Relaxed structures from a DFT study of an O vacancy near the interface of amorphous SiO2 on amorphous InGaZnO4 (model 2)

They can include metastable forms and reference structures, such as a clean host or a free molecule. Learned potentials proposed many of the starting structures, and made any amorphous part.

A reaction's end (Ga20H2In20O149Si35Zn20), relaxed in r2SCAN:
246
Lattice="11 0 0 0 11 0 0 0 26.7144" pbc="T T T"
In 8.325 5.509 0.105
O 3.551 9.042 0.131
In 10.974 9.06 0.084
Zn 8.954 1.155 0.204
O 7.219 3.742 0.531
Zn 10.601 3.485 0.715
O 6.718 6.732 0.713
Zn 5.815 10.939 0.674
O 6.74 9.289 0.944
O 9.694 10.573 1.035
Ga 2.571 10.516 1.099
Zn 2.668 7.551 1.231
O 9.799 7.887 1.375
Zn 2.367 2.57 1.709
O 3.949 6.21 1.68
O 4.287 0.011 1.762
O 9.382 2.343 1.837
O 1.476 9.18 1.808
H 7.5 0.575 1.891
O 1.014 4.05 2.004
O 9.204 5.274 2.041
O 1.674 0.849 2.144
Zn 10.744 6.545 2.309
In 8.501 9.205 2.315
H 7.092 0.287 2.446
Zn 10.579 0.753 2.415
In 5.722 6.606 2.564
In 7.546 2.996 2.844
O 1.513 6.847 2.947
O 3.52 3.281 3.036
In 2.829 5.224 3.188
O 7.486 7.558 3.419
Ga 4.625 10.267 3.45
O 6.738 5.055 3.646
Ga 1.674 8.618 3.619
Ga 8.51 5.823 3.729
O 3.582 8.76 3.7
O 9.056 10.659 3.731
In 10.992 3.687 3.765
O 6.412 10.129 3.84
Zn 5.025 2.426 3.896
Zn 2.041 0.916 4.216
O 0.243 1.707 4.172
O 9.062 3.942 4.4
O 4.421 6.223 4.426
O 10.075 6.558 4.406
O 4.002 0.675 4.477
O 1.064 10.079 4.624
Ga 7.592 0.059 4.986
Zn 10.329 0.246 5.13
O 1.55 4.631 5.072
Zn 6.781 8.402 5.082
Ga 5.739 5.114 5.319
Ga 3.704 7.692 5.447
O 1.781 7.785 5.535
O 4.629 3.577 5.617
O 8.762 1.238 5.868
O 5.013 8.969 5.976
Ga 2.796 3.593 6.086
In 0.253 6.324 6.111
O 8.091 9.485 6.075
O 6.587 6.684 6.175
O 2.384 1.777 6.258
O 6.283 0.862 6.37
In 9.048 3.244 6.434
O 7.066 4.213 6.407
In 4.342 0.051 6.503
Ga 1.132 9.479 6.453
O 3.94 6.674 7.039
O 0.047 10.962 6.955
Zn 6.094 2.717 7.22
O 9.558 5.298 7.152
Ga 7.737 5.78 7.334
O 2.724 9.877 7.269
Ga 0.932 1.489 7.427
O 10.905 3.01 7.435
O 10.837 8.335 7.399
Zn 5.518 7.736 7.531
Ga 9.018 8.874 7.528
Zn 7.917 0.573 7.612
O 2.801 4.103 7.855
O 8.033 2.419 8.214
O 1.056 6.114 8.187
O 8.205 7.423 8.324
Ga 2.95 5.929 8.356
O 4.419 0.639 8.582
Zn 10.983 4.519 8.658
O 8.413 10.132 8.793
Zn 3.347 2.522 8.857
O 5.399 3.08 8.989
O 1.686 1.439 9.107
O 7.18 5.285 9.087
O 5.414 8.76 9.073
Ga 0.653 7.842 9.208
In 3.532 9.738 9.183
O 2.564 7.769 9.558
O 4.14 5.749 9.812
Ga 8.713 6.222 9.807
Ga 8.613 2.771 9.894
Ga 5.644 4.656 9.918
O 0.517 9.603 10.019
Zn 9.852 10.588 10.059
O 9.956 1.534 10.178
O 9.5 4.44 10.183
O 10.32 7.119 10.236
In 7.015 8.955 10.33
In 5.267 1.358 10.423
Ga 0.697 2.011 10.52
O 3.696 2.666 10.842
O 1.046 3.828 10.84
O 7.35 2.182 11.134
Ga 3.686 7.1 11.119
O 3.501 10.617 11.07
O 7.881 7.147 11.186
O 6.1 10.651 11.313
O 8.725 9.761 11.531
Ga 2.745 3.937 11.658
In 1.574 10.131 11.737
O 5.896 4.758 11.752
Zn 10.595 4.703 11.922
O 5.302 7.881 11.86
O 0.91 1.114 12.1
O 2.983 5.706 12.243
In 9.663 7.97 12.255
O 2.712 8.286 12.284
In 7.627 0.421 12.46
Zn 6.899 3.411 12.697
In 6.689 6.428 12.772
In 4.396 9.658 12.766
O 10.784 6.327 12.859
Zn 1.478 7.056 13.171
O 0.306 9.091 13.292
O 2.607 3.424 13.427
O 6.178 1.849 13.504
O 8.075 4.753 13.535
O 10.343 3.483 13.605
O 8.166 7.597 13.834
O 2.451 10.508 13.8
O 9.006 0.74 13.852
In 0.956 2.119 13.887
O 5.622 10.479 14.192
In 3.477 5.083 14.265
O 5.289 6.227 14.413
Si 1.146 9.87 14.481
Si 9.173 4.109 14.574
Si 5.617 0.993 14.771
O 0.181 0.081 15.009
O 2.18 6.508 15.076
O 4.157 1.526 15.246
Si 9.539 10.999 15.151
O 8.97 9.513 15.339
O 8.296 3.033 15.419
Si 8.179 8.119 15.365
O 4.037 8.242 15.619
O 1.642 2.479 15.735
Si 5.309 7.239 15.716
O 1.444 8.919 15.746
O 9.851 5.019 15.755
O 6.614 8.146 15.818
Si 2.529 7.771 16.049
O 6.607 1.152 16.059
Si 3.165 2.411 16.145
O 3.882 3.983 16.155
O 9.202 0.805 16.501
Si 7.993 1.871 16.494
O 8.898 7.253 16.506
O 5.097 6.22 16.958
Si 9.395 5.838 17.082
Si 4.646 4.745 17.431
O 2.547 7.511 17.627
O 3.172 1.945 17.678
O 5.905 3.881 17.87
O 8.204 5.091 17.885
O 7.986 2.444 18.001
O 10.55 6.133 18.175
O 0.757 0.768 18.415
Si 7.394 3.846 18.515
O 3.618 4.841 18.645
Si 2.028 1.757 18.799
Si 2.561 7.915 19.195
O 1.408 3.172 19.269
O 9.881 9.748 19.258
O 2.976 9.452 19.449
Si 10.856 0.036 19.566
Si 10.854 6.524 19.727
O 1.112 7.53 19.769
O 2.901 1.066 19.981
O 3.624 7.043 20.021
O 7.375 3.876 20.123
Si 3.796 5.453 20.145
O 9.912 1.114 20.346
O 9.683 7.399 20.446
O 0.149 5.133 20.525
Si 2.555 10.59 20.537
Si 9.296 8.967 20.605
O 0.958 10.507 20.643
Si 1.278 3.97 20.674
O 5.279 5.277 20.681
O 2.679 4.713 21.04
O 7.703 9.028 20.955
Si 6.478 4.448 21.351
Si 9.389 0.571 21.794
O 1.005 2.834 21.792
O 9.821 9.96 21.837
O 7.769 0.513 21.906
O 3.182 10.434 21.989
O 5.782 3.245 22.173
Si 7.244 9.982 22.219
O 7.33 5.44 22.263
O 5.651 9.861 22.284
O 10.03 1.511 22.933
Si 4.409 10.584 23.007
Si 0.462 2.237 23.186
O 4.851 1.093 23.347
O 9.599 4.923 23.419
O 8.828 7.355 23.385
Si 8.252 5.836 23.532
Si 5.245 2.637 23.553
O 7.826 9.673 23.707
O 1.346 1.173 24.049
O 3.876 3.339 24.132
O 0.492 3.455 24.23
O 0.895 5.991 24.302
Si 8.866 8.623 24.399
O 3.96 9.885 24.382
Si 10.761 4.849 24.517
O 6.406 2.874 24.664
O 3.175 7.341 24.788
O 7.525 5.593 24.922
O 10.29 9.175 24.852
Si 2.025 6.364 25.4
Si 4.016 8.609 25.364
O 5.58 8.195 25.459
Si 1.162 1.256 25.677
Si 3.417 3.5 25.676
O 8.173 8.133 25.804
O 2.743 4.949 25.899
O 10.214 4.834 26.057
O 10.745 1.816 26.231
O 2.336 2.356 26.246
Si 6.319 2.813 26.288
O 1.511 10.797 26.283
Si 6.751 8.091 26.545
O 6.885 1.29 26.615
O 4.719 3.114 26.607
O 1.293 7.14 26.612

A reaction's end (Ga20H2In20O149Si35Zn20), relaxed in r2SCAN:
246
Lattice="11 0 0 0 11 0 0 0 26.7144" pbc="T T T"
In 8.367 5.654 0.104
In 0.028 9.052 0.106
Zn 9.035 1.152 0.181
O 3.566 9.02 0.17
O 7.277 3.801 0.51
Zn 10.763 3.519 0.591
O 6.725 6.867 0.733
O 6.845 9.462 0.975
Ga 2.669 10.508 1.098
O 9.771 10.586 1.05
Zn 6.18 0.299 1.159
Zn 2.674 7.535 1.24
O 9.791 7.875 1.379
Zn 2.462 2.541 1.717
O 3.925 6.162 1.677
O 4.37 0.03 1.791
O 9.622 2.427 1.821
O 1.505 9.193 1.809
O 1.105 4.056 1.988
O 9.145 5.269 2.057
O 1.757 0.835 2.166
H 7.074 1.376 2.184
In 8.516 9.226 2.332
Zn 10.696 0.735 2.37
Zn 10.702 6.564 2.386
In 5.699 6.563 2.544
In 7.757 3.114 2.618
O 1.495 6.842 2.953
O 3.571 3.275 3.063
In 2.794 5.195 3.186
O 7.444 7.515 3.435
Ga 4.611 10.249 3.459
O 6.708 4.944 3.572
Ga 1.674 8.61 3.617
In 10.954 3.613 3.652
Ga 8.454 5.828 3.748
O 3.577 8.733 3.71
O 9.006 10.691 3.711
O 6.397 10.123 3.828
H 6.441 2.355 4.114
O 0.231 1.664 4.163
Zn 4.835 2.379 4.172
Zn 2.011 0.877 4.273
O 9.04 3.909 4.351
O 4.415 6.19 4.41
O 10.019 6.573 4.409
O 3.942 0.59 4.562
O 1.023 10.044 4.626
Ga 7.549 0.068 4.959
Zn 10.286 0.217 5.114
O 1.473 4.616 5.065
Zn 6.76 8.391 5.082
Ga 5.705 5.059 5.301
Ga 3.686 7.646 5.448
O 1.765 7.758 5.538
O 4.517 3.627 5.753
O 8.728 1.223 5.857
O 5.001 8.913 5.991
In 0.223 6.298 6.094
O 6.564 6.635 6.144
O 8.077 9.476 6.056
Ga 2.674 3.619 6.159
O 2.314 1.795 6.271
O 6.261 0.817 6.413
In 9.026 3.219 6.407
O 7.039 4.167 6.378
Ga 1.102 9.45 6.455
In 4.359 10.953 6.558
O 0.01 10.935 6.944
O 3.908 6.627 7.043
O 9.528 5.265 7.107
Zn 6.078 2.686 7.242
Ga 7.711 5.741 7.31
O 2.689 9.841 7.29
Ga 0.885 1.458 7.441
O 10.803 8.318 7.392
O 10.854 2.976 7.455
Zn 5.498 7.671 7.541
Ga 8.983 8.848 7.512
Zn 7.91 0.544 7.607
O 2.672 4.097 7.939
O 8.004 2.397 8.206
O 1.007 6.117 8.182
O 8.172 7.386 8.293
Ga 2.906 5.936 8.385
O 4.379 0.609 8.607
Zn 10.987 4.491 8.656
O 8.389 10.098 8.791
Zn 3.306 2.495 8.865
O 5.351 3.063 8.994
O 1.647 1.403 9.118
O 7.152 5.252 9.067
O 5.384 8.737 9.062
Ga 0.612 7.828 9.2
In 3.493 9.706 9.209
O 2.528 7.734 9.565
O 4.129 5.748 9.816
Ga 8.677 6.205 9.791
Ga 8.589 2.759 9.882
Ga 5.618 4.639 9.916
O 0.497 9.586 10.02
Zn 9.826 10.566 10.052
O 9.923 1.513 10.185
O 9.476 4.429 10.17
O 10.275 7.116 10.227
In 6.977 8.948 10.333
In 5.236 1.344 10.437
Ga 0.664 1.991 10.53
O 1.015 3.809 10.844
O 3.657 2.638 10.853
O 7.324 2.175 11.127
Ga 3.665 7.081 11.135
O 3.475 10.594 11.089
O 7.843 7.135 11.168
O 6.078 10.641 11.319
O 8.699 9.75 11.529
Ga 2.714 3.916 11.664
O 5.878 4.745 11.748
In 1.544 10.117 11.746
Zn 10.562 4.69 11.915
O 5.275 7.875 11.87
O 0.882 1.1 12.111
O 2.957 5.686 12.245
In 9.635 7.958 12.241
O 2.683 8.268 12.291
In 7.613 0.418 12.452
Zn 6.888 3.403 12.694
O 10.757 6.318 12.846
In 6.668 6.416 12.766
In 4.364 9.642 12.793
Zn 1.447 7.043 13.178
O 0.278 9.08 13.296
O 2.583 3.412 13.435
O 6.161 1.843 13.499
O 8.064 4.752 13.524
O 10.329 3.482 13.606
O 8.993 0.756 13.84
O 8.146 7.591 13.822
O 2.428 10.492 13.808
In 0.933 2.111 13.898
O 5.6 10.478 14.202
In 3.455 5.072 14.267
O 5.271 6.212 14.407
Si 1.119 9.859 14.486
Si 9.16 4.115 14.571
Si 5.6 0.994 14.772
O 0.158 0.075 15.009
Si 9.514 0.007 15.141
O 2.157 6.499 15.078
O 4.141 1.531 15.245
Si 8.159 8.123 15.35
O 8.93 9.527 15.315
O 8.28 3.045 15.418
O 4.019 8.236 15.588
O 1.625 2.472 15.745
O 9.842 5.032 15.745
Si 5.291 7.233 15.702
O 1.419 8.908 15.749
O 6.597 8.138 15.806
Si 2.514 7.768 16.042
O 6.591 1.163 16.059
Si 3.151 2.413 16.149
O 3.862 3.988 16.161
O 9.183 0.812 16.492
Si 7.978 1.881 16.493
O 8.898 7.273 16.49
O 5.079 6.225 16.95
Si 9.386 5.857 17.071
Si 4.635 4.751 17.432
O 2.558 7.521 17.621
O 3.172 1.955 17.684
O 5.897 3.888 17.863
O 8.185 5.111 17.858
O 7.981 2.459 17.998
O 10.532 6.15 18.175
O 0.763 0.788 18.436
Si 7.389 3.866 18.502
O 3.624 4.858 18.658
Si 2.035 1.776 18.813
Si 2.562 7.94 19.185
O 1.423 3.195 19.282
O 9.89 9.774 19.285
O 2.982 9.477 19.433
Si 10.873 0.055 19.594
Si 10.855 6.55 19.723
O 1.106 7.564 19.746
O 2.915 1.089 19.992
O 3.618 7.07 20.022
O 7.387 3.919 20.109
Si 3.809 5.484 20.153
O 9.939 1.137 20.38
O 0.17 5.165 20.522
O 9.69 7.42 20.458
Si 2.581 10.607 20.539
Si 9.31 8.989 20.633
Si 1.296 4 20.683
O 5.299 5.332 20.681
O 0.984 10.522 20.661
O 7.722 9.055 20.998
O 2.699 4.739 21.052
Si 6.49 4.481 21.341
Si 9.42 0.589 21.828
O 1.017 2.873 21.807
O 7.799 0.539 21.938
O 9.851 9.977 21.861
O 3.234 10.442 21.976
O 5.776 3.262 22.123
O 7.351 5.444 22.279
Si 7.275 10.01 22.267
O 5.686 9.865 22.36
O 10.076 1.516 22.97
Si 4.427 10.605 23.035
Si 0.5 2.265 23.205
O 4.879 1.118 23.348
O 9.65 4.987 23.406
O 8.831 7.394 23.401
Si 5.276 2.665 23.523
Si 8.28 5.864 23.536
O 7.888 9.725 23.747
O 1.425 1.214 24.043
O 3.917 3.367 24.121
O 0.505 3.482 24.25
O 0.984 6.006 24.28
Si 8.904 8.652 24.427
O 3.919 9.922 24.398
Si 10.812 4.904 24.503
O 6.466 2.954 24.592
O 3.271 7.351 24.819
O 7.568 5.61 24.932
O 10.345 9.165 24.876
Si 2.101 6.376 25.396
Si 4.056 8.662 25.393
O 5.64 8.346 25.482
Si 1.257 1.259 25.672
Si 3.5 3.513 25.677
O 8.209 8.172 25.837
O 2.807 4.956 25.904
O 10.257 4.914 26.046
O 10.833 1.815 26.213
Si 6.433 2.84 26.214
O 2.419 2.369 26.258
O 1.596 10.808 26.288
O 7.069 1.339 26.467
O 4.826 3.111 26.572
O 1.331 7.142 26.593
Si 6.787 8.255 26.593

A reaction's end (Ga20In20O149Si35Zn20), relaxed in r2SCAN:
244
Lattice="11 0 0 0 11 0 0 0 26.7144" pbc="T T T"
In 8.379 5.632 0.132
O 3.539 9.043 0.15
In 10.969 9.037 0.069
O 6.939 1.385 0.193
Zn 9.014 1.193 0.265
Zn 10.765 3.508 0.649
O 7.23 3.856 0.623
O 6.722 6.813 0.739
Zn 5.823 0.02 0.833
O 6.761 9.381 0.908
O 9.722 10.566 0.983
Ga 2.528 10.509 1.103
Zn 2.647 7.552 1.239
O 9.745 7.866 1.349
O 3.949 6.239 1.686
O 4.211 0.07 1.763
O 9.547 2.44 1.831
Zn 2.452 2.51 1.766
O 1.439 9.168 1.811
O 1.102 4.024 2.033
O 9.135 5.313 2.109
O 1.626 0.847 2.167
In 8.472 9.258 2.267
Zn 10.569 0.734 2.445
Zn 10.694 6.59 2.381
In 5.714 6.652 2.588
In 7.758 3.216 2.751
O 3.686 3.335 2.926
O 1.488 6.829 2.949
In 2.838 5.219 3.18
Ga 4.56 10.296 3.441
O 7.439 7.667 3.452
O 8.935 10.869 3.52
O 6.746 5.068 3.648
Ga 1.625 8.591 3.637
In 0.007 3.608 3.745
O 3.535 8.79 3.699
O 6.373 10.336 3.699
Ga 8.486 5.954 3.808
Zn 4.81 2.393 4.138
Zn 1.888 0.828 4.275
Ga 7.371 0.863 4.283
O 0.147 1.65 4.268
O 9.126 4.074 4.427
O 4.429 6.278 4.412
O 10.034 6.75 4.44
O 3.848 0.657 4.47
O 0.903 10.02 4.608
O 1.533 4.634 5.049
Zn 6.894 8.754 5.076
Zn 10.042 0.106 5.162
Ga 5.726 5.189 5.34
Ga 3.722 7.746 5.441
O 1.791 7.793 5.537
O 8.593 1.384 5.634
O 4.551 3.69 5.614
O 5.046 9.06 5.925
Ga 2.736 3.644 6.141
In 0.235 6.343 6.109
O 6.648 6.769 6.125
O 8.313 9.61 6.089
O 6.115 1.074 6.197
O 2.372 1.815 6.289
In 9.035 3.273 6.435
O 7.033 4.26 6.412
In 4.286 0.112 6.51
Ga 1.08 9.494 6.453
O 10.978 10.991 6.92
O 3.978 6.719 7.025
O 9.547 5.33 7.144
Zn 7.806 0.409 7.235
O 2.689 9.899 7.245
Zn 6.141 2.74 7.289
Ga 7.731 5.828 7.321
Ga 0.885 1.499 7.411
O 10.895 3.043 7.423
O 10.857 8.341 7.432
Zn 5.579 7.794 7.467
Ga 9.039 8.869 7.572
O 2.803 4.144 7.898
O 8.031 2.287 8.128
O 1.063 6.118 8.164
Ga 2.97 5.99 8.353
O 8.195 7.436 8.362
O 4.418 0.637 8.586
Zn 0.005 4.528 8.684
O 8.348 10.162 8.765
Zn 3.332 2.525 8.863
O 5.392 3.09 9.02
O 5.411 8.764 9.039
O 1.664 1.444 9.083
O 7.181 5.271 9.065
Ga 0.649 7.833 9.211
In 3.531 9.732 9.163
O 2.562 7.766 9.537
Ga 8.593 2.71 9.809
O 4.156 5.775 9.808
Ga 8.707 6.188 9.813
Ga 5.648 4.676 9.921
O 0.486 9.589 10.02
Zn 9.818 10.593 9.997
O 9.957 1.522 10.16
O 9.48 4.396 10.152
O 10.327 7.073 10.23
In 7.034 8.966 10.278
In 5.266 1.357 10.428
Ga 0.69 2.005 10.513
O 3.665 2.638 10.847
O 1.034 3.827 10.826
O 7.349 2.165 11.1
Ga 3.687 7.096 11.126
O 3.48 10.601 11.053
O 7.875 7.139 11.177
O 6.088 10.635 11.304
O 8.728 9.752 11.506
Ga 2.731 3.928 11.655
In 1.555 10.123 11.729
O 5.902 4.756 11.752
Zn 10.568 4.683 11.911
O 5.292 7.876 11.861
O 0.904 1.112 12.094
O 2.979 5.696 12.236
In 9.656 7.96 12.24
O 2.693 8.277 12.271
In 7.631 0.407 12.43
Zn 6.924 3.402 12.669
In 4.393 9.658 12.746
O 10.771 6.311 12.849
In 6.684 6.432 12.77
Zn 1.462 7.048 13.166
O 0.297 9.075 13.293
O 2.594 3.426 13.427
O 6.186 1.844 13.48
O 8.08 4.748 13.531
O 10.339 3.471 13.605
O 8.163 7.597 13.83
O 2.44 10.5 13.79
O 8.983 0.723 13.85
In 0.954 2.108 13.887
O 5.609 10.478 14.183
In 3.469 5.084 14.262
O 5.281 6.227 14.412
Si 1.138 9.862 14.476
Si 9.174 4.106 14.574
Si 5.619 0.995 14.75
O 0.171 0.077 14.998
O 2.172 6.508 15.079
Si 9.528 10.989 15.148
O 4.161 1.538 15.223
O 8.296 3.038 15.429
Si 8.17 8.113 15.363
O 8.975 9.5 15.352
O 4.028 8.243 15.62
O 1.644 2.475 15.733
Si 5.3 7.242 15.713
O 1.437 8.92 15.748
O 9.857 5.016 15.754
O 6.604 8.152 15.809
O 6.602 1.154 16.045
Si 3.171 2.412 16.134
Si 2.521 7.772 16.053
O 3.886 3.985 16.155
O 9.196 0.801 16.496
Si 7.987 1.867 16.493
O 8.867 7.233 16.507
O 5.09 6.225 16.959
Si 9.403 5.834 17.083
Si 4.654 4.745 17.429
O 2.546 7.519 17.635
O 3.181 1.939 17.666
O 5.925 3.897 17.864
O 8.246 5.069 17.919
O 7.976 2.426 18.007
O 10.568 6.166 18.158
O 0.764 0.761 18.409
Si 7.405 3.835 18.528
O 3.637 4.818 18.654
Si 2.035 1.753 18.784
Si 2.583 7.902 19.207
O 1.408 3.165 19.256
O 9.889 9.752 19.26
O 2.997 9.437 19.48
Si 10.868 0.037 19.567
Si 10.861 6.526 19.719
O 1.142 7.502 19.796
O 2.91 1.065 19.966
O 3.664 7.024 20.01
O 7.368 3.862 20.138
Si 3.796 5.431 20.156
O 9.927 1.116 20.35
O 9.695 7.405 20.442
O 0.117 5.117 20.501
Si 2.569 10.596 20.541
Si 9.302 8.971 20.605
O 0.971 10.507 20.643
Si 1.257 3.967 20.656
O 5.247 5.2 20.753
O 2.644 4.727 21.032
O 7.708 9.033 20.958
Si 6.495 4.422 21.389
Si 9.401 0.572 21.796
O 0.993 2.835 21.781
O 9.829 9.96 21.839
O 7.779 0.519 21.902
O 3.198 10.485 21.997
Si 7.248 9.991 22.219
O 5.896 3.213 22.277
O 7.335 5.452 22.274
O 5.655 9.869 22.299
O 10.042 1.504 22.944
Si 4.417 10.595 23.029
Si 0.469 2.244 23.184
O 4.89 1.085 23.419
O 9.607 4.937 23.422
O 8.816 7.361 23.385
Si 8.255 5.84 23.545
Si 5.323 2.614 23.645
O 7.836 9.69 23.708
O 1.377 1.192 24.038
O 3.965 3.358 24.195
O 0.498 3.466 24.225
O 0.916 5.998 24.291
Si 8.87 8.632 24.39
O 3.928 9.884 24.384
Si 10.775 4.865 24.511
O 6.463 2.793 24.799
O 3.192 7.337 24.807
O 10.305 9.155 24.836
O 7.553 5.585 24.951
Si 2.033 6.366 25.404
Si 4.007 8.623 25.38
O 5.578 8.234 25.458
Si 1.198 1.261 25.666
Si 3.452 3.514 25.721
O 8.171 8.148 25.799
O 2.737 4.948 25.916
O 10.241 4.867 26.062
O 10.785 1.838 26.212
O 2.382 2.344 26.253
O 1.519 10.797 26.269
Si 6.344 2.859 26.422
Si 6.747 8.152 26.542
O 1.285 7.143 26.606
O 4.741 3.165 26.688

A reaction's end (Ga20H2In20O149Si35Zn20), relaxed in HSE06:
246
Lattice="11 0 0 0 11 0 0 0 26.7144" pbc="T T T"
In 10.976 8.983 0.031
Zn 9.001 1.131 0.148
O 6.902 1.316 0.084
In 8.345 5.545 0.104
O 3.529 8.985 0.1
Zn 10.781 3.45 0.592
O 7.223 3.785 0.572
O 6.749 6.782 0.737
Zn 5.797 10.963 0.782
O 6.755 9.333 0.9
O 9.704 10.507 0.906
Ga 2.517 10.47 1.05
Zn 2.666 7.503 1.22
O 9.783 7.819 1.33
O 9.555 2.37 1.677
O 3.978 6.206 1.733
O 4.184 10.989 1.725
Zn 2.365 2.548 1.829
O 1.447 9.135 1.785
O 1.031 4.038 2.032
O 1.58 0.832 2.073
H 5.031 2.502 2.105
O 9.063 5.274 2.101
H 5.635 2.078 2.227
In 8.51 9.211 2.205
Zn 10.523 0.731 2.354
Zn 10.707 6.519 2.352
In 5.748 6.671 2.592
In 7.912 3.232 2.713
O 1.502 6.804 2.952
O 3.464 3.301 3.193
In 2.902 5.279 3.29
Ga 4.521 10.336 3.444
O 7.435 7.721 3.452
O 8.968 10.812 3.473
Ga 1.615 8.573 3.622
O 6.757 5.107 3.69
O 3.514 8.812 3.715
O 6.332 10.457 3.708
In 0.115 3.637 3.836
Ga 8.481 5.971 3.805
Zn 1.774 0.717 4.118
Ga 7.47 0.954 4.088
O 0.119 1.657 4.236
O 9.209 4.086 4.425
O 4.463 6.391 4.42
O 10.03 6.762 4.404
O 3.635 0.564 4.481
Zn 4.544 2.392 4.547
O 0.813 9.971 4.58
Zn 6.891 8.889 5.041
Zn 10.022 0.106 5.133
O 1.475 4.731 5.15
Ga 5.739 5.28 5.366
O 1.776 7.833 5.538
Ga 3.717 7.828 5.458
O 8.501 1.345 5.651
O 4.435 3.983 5.731
O 5.745 1.474 5.893
O 5.054 9.143 5.943
In 0.207 6.41 6.101
O 6.648 6.793 6.181
O 8.304 9.627 6.151
Ga 2.674 3.809 6.291
O 2.446 1.967 6.428
In 9.001 3.273 6.388
O 7.056 4.281 6.409
Ga 1.066 9.525 6.443
In 4.233 0.169 6.513
O 10.997 0.054 6.88
O 9.547 5.346 7.114
O 3.93 6.837 7.059
Zn 8.094 0.419 7.33
Zn 6.121 2.784 7.282
Ga 7.735 5.823 7.347
O 2.662 9.942 7.267
Ga 0.909 1.542 7.418
O 10.843 3.038 7.4
O 10.842 8.395 7.441
Zn 5.582 7.845 7.468
Ga 9.02 8.832 7.608
O 8.012 2.27 8.131
O 2.707 4.259 8.055
O 1.02 6.198 8.159
Ga 2.949 6.112 8.413
O 8.197 7.406 8.391
O 4.483 0.608 8.582
Zn 10.964 4.58 8.588
O 8.389 10.13 8.818
Zn 3.307 2.586 8.902
O 5.365 3.127 9.015
O 1.653 1.489 9.106
O 7.21 5.236 9.089
O 5.428 8.763 9.077
Ga 0.623 7.86 9.228
In 3.559 9.728 9.159
O 2.542 7.78 9.566
Ga 8.602 2.723 9.811
O 4.211 5.862 9.819
Ga 8.707 6.188 9.847
Ga 5.648 4.705 9.934
O 9.511 4.398 10.137
O 0.476 9.595 10.064
Zn 9.809 10.583 10.088
O 9.949 1.524 10.177
O 10.303 7.11 10.254
In 5.3 1.381 10.39
In 7.003 8.96 10.354
Ga 0.679 2 10.551
O 3.711 2.639 10.879
O 1.052 3.785 10.94
O 3.467 10.563 11.049
O 7.351 2.176 11.098
Ga 3.714 7.095 11.179
O 7.866 7.131 11.208
O 6.08 10.672 11.308
O 8.688 9.74 11.561
Ga 2.754 3.894 11.713
In 1.564 10.108 11.748
O 5.92 4.773 11.764
Zn 10.588 4.676 11.936
O 5.313 7.901 11.906
O 0.901 1.091 12.124
O 3.015 5.672 12.263
In 9.645 7.954 12.267
O 2.71 8.262 12.301
In 7.603 0.417 12.461
Zn 6.918 3.406 12.676
O 10.773 6.318 12.847
In 6.686 6.43 12.803
In 4.384 9.675 12.753
Zn 1.459 7.051 13.194
O 0.309 9.06 13.306
O 6.208 1.848 13.511
O 2.626 3.417 13.485
O 10.342 3.451 13.631
O 8.081 4.723 13.569
O 2.44 10.487 13.8
O 8.956 0.671 13.881
In 0.965 2.112 13.9
O 8.164 7.577 13.86
O 5.604 10.488 14.175
In 3.477 5.091 14.293
O 5.285 6.227 14.437
Si 1.139 9.854 14.488
Si 9.178 4.078 14.599
Si 5.627 0.992 14.766
O 0.165 0.059 15.004
O 2.183 6.512 15.089
O 4.176 1.538 15.237
Si 9.528 10.954 15.17
Si 8.173 8.089 15.391
O 9.003 9.457 15.385
O 8.32 3.005 15.46
O 4.037 8.237 15.65
O 1.655 2.442 15.746
Si 5.307 7.238 15.738
O 9.865 4.996 15.767
O 6.607 8.15 15.83
O 1.449 8.918 15.758
O 6.608 1.128 16.06
Si 3.18 2.405 16.143
Si 2.529 7.771 16.067
O 3.886 3.98 16.169
O 9.192 0.759 16.52
Si 7.993 1.831 16.512
O 8.844 7.192 16.532
O 5.098 6.214 16.974
Si 9.412 5.805 17.097
Si 4.667 4.733 17.438
O 2.542 7.5 17.641
O 3.2 1.93 17.673
O 5.944 3.888 17.849
O 8.279 5.023 17.942
O 7.968 2.388 18.024
O 10.583 6.155 18.154
O 0.786 0.752 18.405
Si 7.411 3.804 18.531
O 3.658 4.807 18.665
Si 2.052 1.741 18.786
Si 2.588 7.89 19.209
O 9.912 9.742 19.233
O 1.429 3.155 19.251
O 3.003 9.425 19.464
Si 10.886 0.024 19.552
Si 10.872 6.516 19.713
O 1.151 7.489 19.798
O 2.924 1.048 19.965
O 3.668 7.018 20.012
O 7.355 3.837 20.136
Si 3.802 5.427 20.161
O 9.939 1.1 20.325
O 9.705 7.399 20.421
O 0.126 5.107 20.487
Si 2.58 10.578 20.529
Si 1.266 3.96 20.645
Si 9.315 8.964 20.571
O 0.984 10.495 20.631
O 5.249 5.203 20.759
O 7.723 9.028 20.914
O 2.647 4.724 21.029
Si 6.481 4.395 21.38
Si 9.411 0.558 21.767
O 0.994 2.829 21.761
O 9.836 9.949 21.805
O 7.793 0.505 21.871
O 3.213 10.444 21.978
O 5.864 3.176 22.233
Si 7.269 9.976 22.182
O 7.321 5.409 22.273
O 5.678 9.849 22.259
O 10.052 1.485 22.914
Si 4.438 10.555 22.999
Si 0.473 2.23 23.157
O 4.895 1.044 23.397
O 9.591 4.92 23.412
O 8.789 7.336 23.36
Si 8.24 5.817 23.532
Si 5.303 2.58 23.604
O 7.856 9.676 23.669
O 1.399 1.182 23.989
O 3.94 3.311 24.145
O 0.486 3.451 24.195
O 0.902 5.974 24.269
O 3.971 9.83 24.35
Si 8.866 8.604 24.363
Si 10.763 4.843 24.492
O 6.445 2.785 24.745
O 3.192 7.298 24.747
O 10.31 9.092 24.807
O 7.538 5.577 24.935
Si 4.013 8.567 25.341
Si 2.037 6.335 25.36
O 5.576 8.162 25.453
Si 1.212 1.228 25.615
Si 3.437 3.48 25.669
O 8.164 8.147 25.774
O 2.744 4.922 25.867
O 10.228 4.84 26.04
O 10.787 1.782 26.122
O 2.367 2.328 26.219
O 1.538 10.763 26.209
Si 6.329 2.808 26.367
Si 6.752 8.112 26.527
O 4.73 3.147 26.626
O 1.312 7.108 26.575
